Relaxed structures: P63mc BeO(10-10) on P-3m1 SrZn2As2(10-11)

6 cells of BeO(10-10) on 2 of SrZn2As2(10-11), with [0001] along [1-210]; the film is strained by +0.5% and −3.8% in the plane and +0.7% along its normal. The learned potential PET-MAD placed the film on the substrate, for up to three pairs of terminations. DFT then relaxed up to 6 Å on each side of the interface, with the rest of the substrate held and the rest of the film rigid, and the same atoms of each slab alone.

The interface (28 As, 84 Be, 84 O, 14 Sr and 28 Zn atoms), relaxed in r2SCAN+rVV10:
238
Lattice="4.2022 0 0 0 16.2186 0 0 0 50.4" pbc="T T F"
Zn 4.199 2.88 6.537
Zn 2.098 10.989 6.537
As 2.097 4.111 6.692
As 4.198 12.22 6.692
Sr 4.194 6.382 6.875
Sr 2.092 14.491 6.875
As 4.194 0.538 7.073
As 2.093 8.647 7.073
Zn 2.095 1.651 7.996
Zn 4.196 9.76 7.996
Zn 2.102 4.517 9.211
Zn 0.001 12.626 9.211
As 4.2 5.735 9.948
As 2.099 13.845 9.948
Sr 2.096 8.035 10.18
Sr 4.197 16.145 10.18
As 2.098 2.232 10.416
As 4.199 10.341 10.416
Zn 0 3.435 11.13
Zn 2.101 11.545 11.13
Zn 0 6.194 12.46
Zn 2.101 14.303 12.46
As 2.101 7.382 13.221
As 0 15.491 13.221
Sr 2.101 1.577 13.421
Sr 0 9.686 13.421
As 0 3.88 13.622
As 2.101 11.99 13.622
Zn 2.101 5.069 14.382
Zn 0 13.178 14.382
Zn 2.101 7.827 15.712
Zn 0 15.936 15.712
As 2.101 0.906 16.473
As 0 9.015 16.473
Sr 0 3.21 16.674
Sr 2.101 11.319 16.674
As 2.101 5.514 16.874
As 0 13.623 16.874
Zn 0 6.702 17.635
Zn 2.101 14.811 17.635
Zn 2.101 1.351 18.964
Zn 0 9.46 18.964
As 0 2.539 19.725
As 2.101 10.648 19.725
Sr 2.101 4.843 19.926
Sr 0 12.952 19.926
As 0 7.147 20.126
As 2.101 15.256 20.126
Zn 0 0.226 20.887
Zn 2.101 8.335 20.887
Zn 0 2.984 22.217
Zn 2.101 11.093 22.217
As 2.164 4.196 22.945
As 4.137 12.285 22.947
Sr 0.113 6.534 23.204
Sr 1.977 14.62 23.176
As 4.023 0.677 23.377
As 2.269 8.796 23.409
Zn 1.877 1.877 24.087
Zn 0.212 9.983 24.128
Zn 2.181 4.787 25.335
Zn 4.07 12.922 25.322
As 0.277 5.861 26.335
As 1.818 13.953 26.305
As 1.649 2.315 26.538
Sr 3.744 0.046 26.553
As 0.459 10.419 26.603
Sr 2.527 8.135 26.707
Zn 3.748 3.541 26.906
Zn 2.54 11.669 26.998
Be 0.507 6.365 29.049
O 3.375 0.966 29.063
O 3.328 3.683 29.068
O 3.181 6.42 29.084
O 3.15 9.077 29.085
O 3.201 11.792 29.068
O 3.341 14.514 29.075
Be 0.472 9.134 29.16
Be 0.533 11.768 29.164
Be 0.645 14.469 29.174
Be 0.669 1.007 29.283
Be 0.634 3.681 29.264
Be 2.757 5.062 29.74
O 1.076 7.75 29.729
Be 2.774 13.17 29.746
Be 2.835 2.32 29.753
O 1.144 5.05 29.794
Be 2.699 7.73 29.809
O 1.084 10.444 29.84
Be 2.698 10.432 29.79
O 1.154 13.116 29.796
O 1.228 15.843 29.79
Be 2.846 15.838 29.77
O 1.223 2.345 29.868
Be 0.678 2.338 31.442
O 3.282 2.331 31.39
O 3.244 5.034 31.38
Be 0.643 5.052 31.393
Be 0.612 7.736 31.369
O 3.211 7.741 31.398
Be 0.616 10.44 31.417
O 3.215 10.443 31.394
Be 0.648 13.136 31.397
O 3.249 13.144 31.381
Be 0.677 15.838 31.409
O 3.279 15.849 31.395
O 1.133 6.396 32.15
O 1.168 0.973 32.167
Be 2.784 0.981 32.157
O 1.155 3.696 32.167
Be 2.771 3.689 32.152
Be 2.749 6.382 32.155
O 1.122 9.082 32.154
Be 2.737 9.09 32.164
O 1.135 11.792 32.166
Be 2.749 11.796 32.157
O 1.158 14.49 32.156
Be 2.774 14.491 32.154
Be 0.651 0.981 33.725
O 3.245 0.98 33.726
Be 0.651 3.684 33.725
O 3.245 3.683 33.726
Be 0.651 6.387 33.725
O 3.245 6.386 33.726
Be 0.651 9.09 33.725
O 3.245 9.089 33.726
Be 0.651 11.793 33.725
O 3.245 11.792 33.726
Be 0.651 14.496 33.725
O 3.245 14.495 33.726
O 1.143 2.33 34.506
Be 2.752 2.333 34.508
O 1.143 5.033 34.506
Be 2.752 5.036 34.508
O 1.143 7.736 34.506
Be 2.752 7.74 34.508
O 1.143 10.44 34.506
Be 2.752 10.443 34.508
O 1.143 13.143 34.506
Be 2.752 13.146 34.508
O 1.143 15.846 34.506
Be 2.752 15.849 34.508
Be 0.651 2.332 36.068
O 3.245 2.331 36.07
Be 0.651 5.035 36.068
O 3.245 5.034 36.07
Be 0.651 7.739 36.068
O 3.245 7.737 36.07
Be 0.651 10.442 36.068
O 3.245 10.44 36.07
Be 0.651 13.145 36.068
O 3.245 13.143 36.07
Be 0.651 15.848 36.068
O 3.245 15.846 36.07
O 1.143 0.979 36.85
Be 2.752 0.982 36.851
O 1.143 3.682 36.85
Be 2.752 3.685 36.851
O 1.143 6.385 36.85
Be 2.752 6.388 36.851
O 1.143 9.088 36.85
Be 2.752 9.091 36.851
O 1.143 11.791 36.85
Be 2.752 11.794 36.851
O 1.143 14.494 36.85
Be 2.752 14.497 36.851
Be 0.651 0.981 38.412
O 3.245 0.98 38.414
Be 0.651 3.684 38.412
O 3.245 3.683 38.414
Be 0.651 6.387 38.412
O 3.245 6.386 38.414
Be 0.651 9.09 38.412
O 3.245 9.089 38.414
Be 0.651 11.793 38.412
O 3.245 11.792 38.414
Be 0.651 14.496 38.412
O 3.245 14.495 38.414
O 1.143 2.33 39.194
Be 2.752 2.333 39.195
O 1.143 5.033 39.194
Be 2.752 5.036 39.195
O 1.143 7.736 39.194
Be 2.752 7.74 39.195
O 1.143 10.44 39.194
Be 2.752 10.443 39.195
O 1.143 13.143 39.194
Be 2.752 13.146 39.195
O 1.143 15.846 39.194
Be 2.752 15.849 39.195
Be 0.661 2.331 40.765
O 3.248 2.332 40.754
Be 0.661 5.035 40.765
O 3.248 5.035 40.754
Be 0.661 7.738 40.765
O 3.248 7.739 40.754
Be 0.661 10.441 40.765
O 3.248 10.442 40.754
Be 0.661 13.144 40.765
O 3.248 13.145 40.754
Be 0.661 15.847 40.765
O 3.248 15.848 40.754
O 1.147 0.98 41.528
Be 2.742 0.981 41.489
O 1.147 3.683 41.528
Be 2.742 3.684 41.489
O 1.147 6.386 41.528
Be 2.742 6.387 41.489
O 1.147 9.089 41.528
Be 2.742 9.09 41.489
O 1.147 11.792 41.528
Be 2.742 11.793 41.489
O 1.147 14.495 41.528
Be 2.742 14.496 41.489
O 3.25 0.98 43.105
O 3.25 3.683 43.105
O 3.25 6.386 43.105
O 3.25 9.09 43.105
O 3.25 11.793 43.105
O 3.25 14.496 43.105
Be 0.663 0.981 43.19
Be 0.663 3.684 43.19
Be 0.663 6.387 43.19
Be 0.663 9.09 43.19
Be 0.663 11.793 43.19
Be 0.663 14.496 43.19
Be 2.628 2.332 43.609
Be 2.628 5.035 43.609
Be 2.628 7.738 43.609
Be 2.628 10.441 43.609
Be 2.628 13.145 43.609
Be 2.628 15.848 43.609
O 1.157 2.332 43.852
O 1.157 5.035 43.852
O 1.157 7.738 43.852
O 1.157 10.441 43.852
O 1.157 13.144 43.852
O 1.157 15.847 43.852

The strained slab of P63mc BeO(10-10) alone (84 Be and 84 O atoms), relaxed in r2SCAN+rVV10:
168
Lattice="4.2022 0 0 0 16.2186 0 0 0 28" pbc="T T F"
O 3.239 0.951 6.597
O 3.239 3.654 6.597
O 3.239 6.357 6.597
O 3.239 9.06 6.597
O 3.239 11.763 6.597
O 3.239 14.466 6.597
Be 0.506 0.951 6.831
Be 0.506 3.654 6.831
Be 0.506 6.357 6.831
Be 0.506 9.06 6.831
Be 0.506 11.763 6.831
Be 0.506 14.466 6.831
O 1.126 2.302 7.34
Be 2.743 2.302 7.251
O 1.126 5.005 7.34
Be 2.743 5.005 7.251
O 1.126 7.709 7.34
Be 2.743 7.708 7.251
O 1.126 10.411 7.34
Be 2.743 10.412 7.251
O 1.126 13.115 7.34
Be 2.743 13.115 7.251
O 1.126 15.818 7.34
Be 2.743 15.818 7.251
O 3.229 2.302 8.925
O 3.229 5.005 8.925
O 3.228 7.708 8.925
O 3.229 10.411 8.925
O 3.229 13.114 8.925
O 3.228 15.818 8.925
Be 0.624 2.302 8.96
Be 0.624 5.005 8.96
Be 0.624 7.708 8.96
Be 0.624 10.411 8.96
Be 0.624 13.115 8.96
Be 0.624 15.818 8.96
O 1.127 0.951 9.701
Be 2.746 0.951 9.689
O 1.128 3.654 9.701
Be 2.746 3.654 9.689
O 1.128 6.357 9.701
Be 2.746 6.357 9.689
O 1.127 9.06 9.701
Be 2.746 9.06 9.689
O 1.128 11.763 9.701
Be 2.746 11.763 9.689
O 1.128 14.466 9.701
Be 2.746 14.466 9.689
Be 0.633 0.951 11.264
O 3.227 0.95 11.266
Be 0.633 3.654 11.264
O 3.227 3.653 11.266
Be 0.633 6.358 11.264
O 3.227 6.356 11.266
Be 0.633 9.061 11.264
O 3.227 9.059 11.266
Be 0.633 11.764 11.264
O 3.227 11.762 11.266
Be 0.633 14.467 11.264
O 3.227 14.465 11.266
O 1.125 2.301 12.046
Be 2.734 2.304 12.047
O 1.125 5.004 12.046
Be 2.734 5.007 12.047
O 1.125 7.707 12.046
Be 2.734 7.71 12.047
O 1.125 10.41 12.046
Be 2.734 10.413 12.047
O 1.125 13.113 12.046
Be 2.734 13.116 12.047
O 1.125 15.816 12.046
Be 2.734 15.819 12.047
Be 0.633 2.303 13.608
O 3.227 2.301 13.61
Be 0.633 5.006 13.608
O 3.227 5.005 13.61
Be 0.633 7.709 13.608
O 3.227 7.708 13.61
Be 0.633 10.412 13.608
O 3.227 10.411 13.61
Be 0.633 13.115 13.608
O 3.227 13.114 13.61
Be 0.633 15.818 13.608
O 3.227 15.817 13.61
O 1.125 0.949 14.39
Be 2.734 0.952 14.391
O 1.125 3.652 14.39
Be 2.734 3.655 14.391
O 1.125 6.355 14.39
Be 2.734 6.358 14.391
O 1.125 9.059 14.39
Be 2.734 9.062 14.391
O 1.125 11.762 14.39
Be 2.734 11.765 14.391
O 1.125 14.465 14.39
Be 2.734 14.468 14.391
Be 0.633 0.951 15.952
O 3.227 0.95 15.954
Be 0.633 3.654 15.952
O 3.227 3.653 15.954
Be 0.633 6.358 15.952
O 3.227 6.356 15.954
Be 0.633 9.061 15.952
O 3.227 9.059 15.954
Be 0.633 11.764 15.952
O 3.227 11.762 15.954
Be 0.633 14.467 15.952
O 3.227 14.465 15.954
O 1.125 2.301 16.734
Be 2.734 2.304 16.735
O 1.125 5.004 16.734
Be 2.734 5.007 16.735
O 1.125 7.707 16.734
Be 2.734 7.71 16.735
O 1.125 10.41 16.734
Be 2.734 10.413 16.735
O 1.125 13.113 16.734
Be 2.734 13.116 16.735
O 1.125 15.816 16.734
Be 2.734 15.819 16.735
Be 0.643 2.302 18.305
O 3.231 2.303 18.294
Be 0.643 5.005 18.305
O 3.231 5.006 18.294
Be 0.643 7.708 18.305
O 3.231 7.709 18.294
Be 0.643 10.411 18.305
O 3.231 10.412 18.294
Be 0.643 13.114 18.305
O 3.231 13.115 18.294
Be 0.643 15.817 18.305
O 3.231 15.818 18.294
Be 2.724 0.952 19.029
Be 2.724 3.655 19.029
Be 2.724 6.358 19.029
Be 2.724 9.061 19.029
Be 2.724 11.764 19.029
Be 2.724 14.467 19.029
O 1.129 0.95 19.068
O 1.129 3.654 19.068
O 1.129 6.357 19.068
O 1.129 9.06 19.068
O 1.129 11.763 19.068
O 1.129 14.466 19.068
O 3.232 0.951 20.645
O 3.232 3.654 20.645
O 3.232 6.357 20.645
O 3.232 9.06 20.645
O 3.232 11.763 20.645
O 3.232 14.466 20.645
Be 0.645 0.951 20.73
Be 0.645 3.654 20.73
Be 0.645 6.357 20.73
Be 0.645 9.06 20.73
Be 0.645 11.763 20.73
Be 0.645 14.467 20.73
Be 2.61 2.303 21.148
Be 2.61 5.006 21.148
Be 2.61 7.709 21.148
Be 2.61 10.412 21.148
Be 2.61 13.115 21.148
Be 2.61 15.818 21.148
O 1.139 2.302 21.392
O 1.139 5.005 21.392
O 1.139 7.709 21.392
O 1.139 10.412 21.392
O 1.139 13.115 21.392
O 1.139 15.818 21.392
